Relaxed structures: Li(110) on Ta-ended Ta2N(10−11) (ε-Fe2N structure)

The metal film is strained to fit the substrate, and the learned potential PET-MAD placed it. DFT then relaxed the substrate's upper half and the film's two nearest planes, with the rest of the film rigid.

The strained film alone (32 Li atoms), relaxed in r2SCAN+rVV10:
32
Lattice="5.2859 4.9132 0 -9.1474 4.9132 0 0 0 28.9912" pbc="T T F"
Li 1.284 7.057 16.215
Li -4.609 8.316 16.182
Li -1.039 1.576 16.307
Li 1.586 3.988 16.252
Li -1.388 4.624 16.262
Li -4.309 5.221 16.297
Li -7.256 5.831 16.275
Li -1.659 7.708 16.347
Li 0.224 2.842 18.613
Li -2.725 3.432 18.595
Li -5.655 4.077 18.612
Li -8.626 4.644 18.579
Li 2.884 5.287 18.581
Li -0.065 5.926 18.599
Li -3.024 6.51 18.621
Li -5.962 7.143 18.575
Li -1.171 1.671 20.981
Li -4.119 2.285 20.981
Li 1.471 4.127 20.981
Li -1.476 4.741 20.981
Li -4.424 5.355 20.981
Li -7.371 5.97 20.981
Li -1.781 7.812 20.981
Li -4.728 8.426 20.981
Li 0.15 2.899 23.438
Li -2.798 3.513 23.438
Li -5.745 4.127 23.438
Li -8.693 4.741 23.438
Li 2.793 5.355 23.438
Li -0.155 5.97 23.438
Li -3.102 6.584 23.438
Li -6.05 7.198 23.438

The substrate's slab alone (18 N and 36 Ta atoms), relaxed in r2SCAN+rVV10:
54
Lattice="5.2859 4.9132 0 -9.1474 4.9132 0 0 0 28.9912" pbc="T T F"
N -6.467 6.242 5.5
N 0.75 6.242 5.5
Ta -4.422 5.923 5.64
Ta 2.795 5.923 5.64
Ta 0.628 1.229 5.957
N -2.792 4.616 6.042
N 4.425 4.616 6.042
Ta -1.303 6.143 5.957
Ta -4.347 3.144 6.505
Ta 2.87 3.144 6.505
N 0.734 3.155 6.614
N -1.196 8.068 6.614
Ta -1.4 3.26 6.89
Ta -3.331 8.173 6.89
Ta -6.384 5.086 7.452
Ta 0.833 5.086 7.452
Ta -3.265 5.369 8.083
Ta 3.951 5.369 8.083
Ta 0.946 2.275 8.646
Ta -0.985 7.189 8.646
N -1.193 2.412 8.883
N -3.124 7.325 8.883
Ta -3.318 2.491 9.107
Ta -5.249 7.405 9.107
N -6.71 5.871 9.438
N 0.506 5.871 9.438
Ta -0.965 4.348 9.728
Ta -2.895 9.261 9.728
N -3.102 4.453 9.996
N 4.115 4.453 9.996
Ta -5.256 4.552 10.254
Ta 1.961 4.552 10.254
Ta -0.971 1.519 10.885
Ta -2.901 6.433 10.885
Ta -7.156 6.653 11.349
Ta 0.061 6.653 11.349
Ta -2.893 3.589 11.917
Ta -4.824 8.503 11.917
N -5.038 3.702 12.209
N 2.179 3.702 12.209
Ta 0.037 3.816 12.582
Ta -1.893 8.729 12.582
N -1.418 2.257 12.877
N -3.349 7.17 12.877
Ta -4.84 5.695 13.056
Ta 2.377 5.695 13.056
N -6.935 5.758 13.413
N 0.282 5.758 13.413
Ta 0.15 0.963 13.545
Ta -1.781 5.877 13.545
Ta -4.76 2.781 14.043
Ta 2.457 2.781 14.043
Ta -2.147 3.292 14.544
Ta -4.077 8.205 14.544

The strained film alone (32 Li atoms), relaxed in r2SCAN+rVV10:
32
Lattice="5.2859 4.9132 0 -9.1474 4.9132 0 0 0 28.9912" pbc="T T F"
Li -0.805 1.74 16.951
Li -3.752 2.354 16.951
Li 1.838 4.197 16.951
Li -1.109 4.811 16.951
Li -4.057 5.425 16.951
Li -7.004 6.039 16.951
Li -1.414 7.882 16.951
Li -4.361 8.496 16.951
Li 0.522 2.964 19.296
Li -2.425 3.578 19.296
Li -5.373 4.192 19.296
Li -8.321 4.807 19.296
Li 3.165 5.421 19.296
Li 0.218 6.035 19.296
Li -2.73 6.649 19.296
Li -5.678 7.263 19.296
Li -0.802 1.738 21.722
Li -3.749 2.352 21.722
Li 1.841 4.194 21.722
Li -1.106 4.809 21.722
Li -4.054 5.423 21.722
Li -7.001 6.037 21.722
Li -1.411 7.879 21.722
Li -4.358 8.493 21.722
Li 0.52 2.966 24.178
Li -2.428 3.58 24.178
Li -5.375 4.194 24.178
Li -8.323 4.809 24.178
Li 3.163 5.423 24.178
Li 0.215 6.037 24.178
Li -2.732 6.651 24.178
Li -5.68 7.265 24.178
